Relaxed structures from a DFT study of the aqueous cleavage of the Si-N bond of Si(NH2)3-N(CH3)SiH3 (a cluster model of SiCN) by HF with H3O⁺; 3 further explicit waters, its parts already together

They can include metastable forms and fragments. Learned potentials proposed many of the starting structures.

The reactants' complex (1 C, 1 F, 22 H, 4 N, 4 O and 2 Si atoms, charge +1, singlet), relaxed in B3LYP-D4 in a continuum of water:
34
pbc="F F F"
C 0.799 -3.515 -0.503
N 1.211 -2.384 0.367
Si 2.8 -2.54 1.058
Si 0.084 -1.14 0.655
N -0.16 -0.292 -0.966
N -1.4 -1.75 1.169
N 0.594 0.175 1.624
F 1.837 1.709 -0.978
O -2.494 1.374 -0.814
O -1.567 3.367 -2.466
O 0.337 3.508 -0.544
O -1.194 2.34 1.378
H 1.602 -3.774 -1.212
H -0.09 -3.258 -1.098
H 0.557 -4.412 0.091
H 3.813 -2.633 -0.025
H 2.893 -3.787 1.863
H 3.081 -1.369 1.916
H -0.197 -0.949 -1.755
H -1.048 0.257 -0.988
H -1.602 -2.746 1.188
H -2.238 -1.181 1.265
H 0.674 -0.005 2.626
H 1.412 0.704 1.314
H 1.186 2.523 -0.788
H -3.392 1.027 -0.709
H 0.61 0.378 -1.158
H -2.235 1.748 0.062
H -2.018 2.624 -2
H -1.253 2.99 -3.303
H -0.304 3.533 -1.306
H -0.21 3.207 0.226
H -0.608 1.563 1.585
H -1.479 2.71 2.227

The products' complex (1 C, 1 F, 22 H, 4 N, 4 O and 2 Si atoms, charge +1, singlet), relaxed in B3LYP-D4 in a continuum of water:
34
pbc="F F F"
C -1.712 -1.862 -1.43
N -1.551 -1.816 0.031
Si -2.932 -1.484 1.038
Si 0.757 1.405 -0.185
N 2.562 1.236 0.537
N -1.041 1.805 -0.851
N 0.479 2.76 1.224
F 1.316 2.701 -1.144
O 1.061 0.268 -1.449
O 0.17 0.234 0.899
O 1.837 -1.835 1.762
O 2.064 -2.218 -1.028
H -0.728 -1.908 -1.918
H -2.31 -2.727 -1.77
H -2.216 -0.947 -1.777
H -2.485 -1.561 2.449
H -4.071 -2.422 0.833
H -3.408 -0.115 0.716
H 3.048 0.461 0.074
H 3.137 2.071 0.388
H -1.133 2.755 -1.224
H -1.777 1.683 -0.147
H 0.587 2.352 2.159
H -0.456 3.181 1.216
H 2.588 1.026 1.54
H 2.006 -2.115 0.836
H 1.137 3.543 1.155
H 1.41 0.656 -2.262
H -0.98 -2.598 0.36
H -0.412 -0.471 0.509
H 1.256 -1.054 1.627
H 1.399 -2.848 -1.342
H -1.272 1.169 -1.619
H 1.671 -1.324 -1.208

An intermediate (1 C, 1 F, 22 H, 4 N, 4 O and 2 Si atoms, charge +1, singlet), relaxed in B3LYP-D4 in a continuum of water:
34
pbc="F F F"
C 2.087 1.483 -2.361
N 0.869 0.936 -1.758
Si -0.619 0.98 -2.622
Si 0.891 0.191 -0.14
N 0.503 1.866 0.81
N 0.897 -0.648 1.693
N 1.422 -1.557 -0.845
F 2.536 0.486 0.151
O -2.239 -1.373 2.975
O -2.232 1.047 1.708
O -1.681 -2.674 0.608
O -0.772 -0.264 -0.252
H 2.52 2.301 -1.758
H 1.884 1.891 -3.363
H 2.875 0.716 -2.477
H -1.175 -0.34 -3.034
H -0.343 1.712 -3.895
H -1.723 1.729 -1.959
H 0.567 2.647 0.151
H 1.163 2.069 1.566
H 0.231 -0.203 2.333
H 1.815 -0.601 2.144
H 0.632 -2.03 -1.295
H 2.13 -1.419 -1.572
H 0.623 -1.635 1.677
H -2.337 0.219 2.242
H -2.07 -1.941 2.183
H -3.071 -1.699 3.351
H -3.13 1.352 1.512
H -1.391 0.225 0.334
H -0.932 -3.288 0.656
H 1.825 -2.224 -0.179
H -0.443 1.892 1.218
H -1.312 -1.848 0.201

An intermediate (1 C, 1 F, 22 H, 4 N, 4 O and 2 Si atoms, charge +1, singlet), relaxed in B3LYP-D4 in a continuum of water:
34
pbc="F F F"
C -1.04 -3.224 -0.378
N -1.074 -1.907 -1.053
Si -1.469 -1.969 -2.738
Si -0.413 -0.555 -0.209
N -0.73 -0.347 1.481
N 1.301 -1.401 0.255
N -1.825 0.722 -0.613
F 0.517 0.41 -1.168
O 2.018 3.139 -0.838
O 2.74 1.145 1
O -0.572 3.239 0.294
O 0.586 1.918 2.514
H -0.116 -3.787 -0.599
H -1.117 -3.109 0.714
H -1.895 -3.841 -0.697
H -1.509 -0.586 -3.27
H -0.471 -2.754 -3.515
H -2.789 -2.623 -2.93
H -1.678 -0.11 1.771
H -0.346 -1.028 2.136
H 1.952 -0.677 0.603
H 1.738 -1.814 -0.574
H -2.727 0.495 -0.184
H -1.997 0.819 -1.618
H 1.257 -2.142 0.961
H 2.371 2.455 -0.223
H 0.279 3.262 -0.199
H 2.523 3.941 -0.638
H 3.613 1.21 1.415
H 2.097 1.452 1.684
H -0.293 2.943 1.184
H -1.536 1.664 -0.281
H 0.094 1.101 2.232
H 0.515 1.957 3.48

An intermediate (1 C, 1 F, 22 H, 4 N, 4 O and 2 Si atoms, charge +1, singlet), relaxed in B3LYP-D4 in a continuum of water:
34
pbc="F F F"
C 2.344 1.159 0.575
N 1.472 1.283 -0.6
Si 1.659 2.658 -1.624
Si 0.142 0.135 -0.885
N -1.07 0.988 0.397
N 0.583 -1.14 0.298
N 1.045 -0.792 -2.368
F -0.539 1.154 -2.085
O -2.66 -1.075 2.778
O 0.008 -0.703 2.93
O -2.825 -2.24 0.356
O -1.399 -0.987 -1.369
H 1.772 1.129 1.518
H 3.033 2.014 0.646
H 2.97 0.249 0.541
H 2.93 3.332 -1.238
H 0.585 3.687 -1.51
H 1.769 2.314 -3.068
H -1.582 1.766 -0.028
H -0.538 1.38 1.181
H 0.261 -0.868 1.961
H 1.584 -1.337 0.318
H 1.056 -0.239 -3.23
H 2.023 -0.983 -2.129
H 0.127 -2.038 0.137
H -1.686 -0.907 2.9
H -2.78 -1.811 1.255
H -3.084 -0.206 2.839
H 0.464 -1.391 3.437
H -2.026 -0.546 -1.965
H -2.538 -3.157 0.49
H 0.613 -1.691 -2.598
H -1.766 0.359 0.808
H -1.948 -1.496 -0.67

An intermediate (1 C, 1 F, 22 H, 4 N, 4 O and 2 Si atoms, charge +1, singlet), relaxed in B3LYP-D4 in a continuum of water:
34
pbc="F F F"
C -1.987 0.055 0.591
N -0.887 -0.33 -0.35
Si -1.549 -1.159 -1.819
Si 0.507 1.014 -0.675
N 1.819 -0.388 -0.725
N 1.866 2.336 -1.176
N -0.816 2.432 -0.781
F 0.264 0.792 -2.345
O 0.757 1.355 0.952
O 0.59 -2.244 0.915
O 1.717 -0.627 2.615
O -1.208 -2.779 2.803
H -1.562 0.567 1.461
H -2.713 0.718 0.099
H -2.517 -0.845 0.928
H -2.476 -2.191 -1.301
H -2.299 -0.181 -2.63
H -0.44 -1.802 -2.546
H 1.498 -1.211 -0.145
H 2.011 -0.73 -1.672
H 1.758 2.682 -2.136
H 2.824 1.977 -1.114
H -0.466 3.278 -1.243
H -1.133 2.729 0.148
H 2.72 -0.106 -0.326
H 1.225 -0.664 3.448
H -1.653 2.172 -1.314
H 1.096 0.659 1.563
H -0.37 -1.112 0.152
H 0.863 -3.12 0.607
H 1.333 -1.365 2.042
H -0.553 -2.571 2.068
H 1.844 3.152 -0.555
H -2.066 -2.492 2.46

An intermediate (1 C, 1 F, 22 H, 4 N, 4 O and 2 Si atoms, charge +1, singlet), relaxed in B3LYP-D4 in a continuum of water:
34
pbc="F F F"
C -2.274 -0.094 0.773
N -1.248 -0.674 -0.15
Si -2.028 -1.53 -1.546
Si 0.355 0.449 -0.658
N 1.373 -1.026 -0.83
N 1.772 1.69 -1.226
N -0.822 2.051 -0.616
F -0.158 0.346 -2.287
O 0.738 0.751 0.978
O 0.559 -3.205 0.572
O 0.871 -1.443 2.659
O 1.606 3.22 1.637
H -1.773 0.466 1.572
H -2.95 0.576 0.227
H -2.871 -0.899 1.224
H -2.971 -2.501 -0.939
H -2.782 -0.53 -2.324
H -1.008 -2.245 -2.329
H 0.916 -2.473 -0.033
H 1.564 -1.285 -1.798
H 1.877 2.499 -0.6
H 1.634 2.053 -2.175
H -1.726 1.9 -1.073
H -0.416 2.855 -1.105
H 2.276 -0.938 -0.362
H 0.089 -1.472 3.231
H -1.016 2.371 0.338
H 0.806 -0.024 1.582
H -0.788 -1.409 0.398
H 1.175 -3.947 0.488
H 0.752 -2.187 2.019
H 2.471 3.158 2.068
H 2.68 1.217 -1.228
H 1.315 2.282 1.511

An intermediate (1 C, 1 F, 22 H, 4 N, 4 O and 2 Si atoms, charge +1, singlet), relaxed in B3LYP-D4 in a continuum of water:
34
pbc="F F F"
C -0.281 -0.951 -1.78
N -0.445 -1.069 -0.323
Si 0.489 -2.282 0.484
Si -1.573 -0.1 0.599
N -2.818 0.098 -0.97
N -2.882 -0.809 1.468
N -1.324 1.644 0.536
F -0.556 -0.23 2.028
O 2.69 1.494 0.034
O 0.668 2.417 -1.142
O 3.564 -0.615 -1.225
O 1.804 0.998 2.392
H -1.063 -1.487 -2.347
H 0.686 -1.368 -2.102
H -0.285 0.102 -2.102
H 0.874 -3.302 -0.53
H 1.757 -1.795 1.093
H -0.282 -2.969 1.55
H -2.438 0.65 -1.745
H -3.086 -0.808 -1.365
H -3.736 -1.15 1.038
H -2.73 -1.22 2.383
H -0.982 2.046 1.409
H -2.114 2.211 0.227
H 0.948 0.52 2.298
H 3 0.652 -0.438
H -3.687 0.561 -0.688
H 1.866 1.888 -0.482
H 0.673 3.387 -1.12
H -0.102 2.13 -0.542
H 3.688 -1.368 -0.625
H 2.93 -0.929 -1.889
H 2.377 0.404 2.902
H 2.367 1.252 0.977
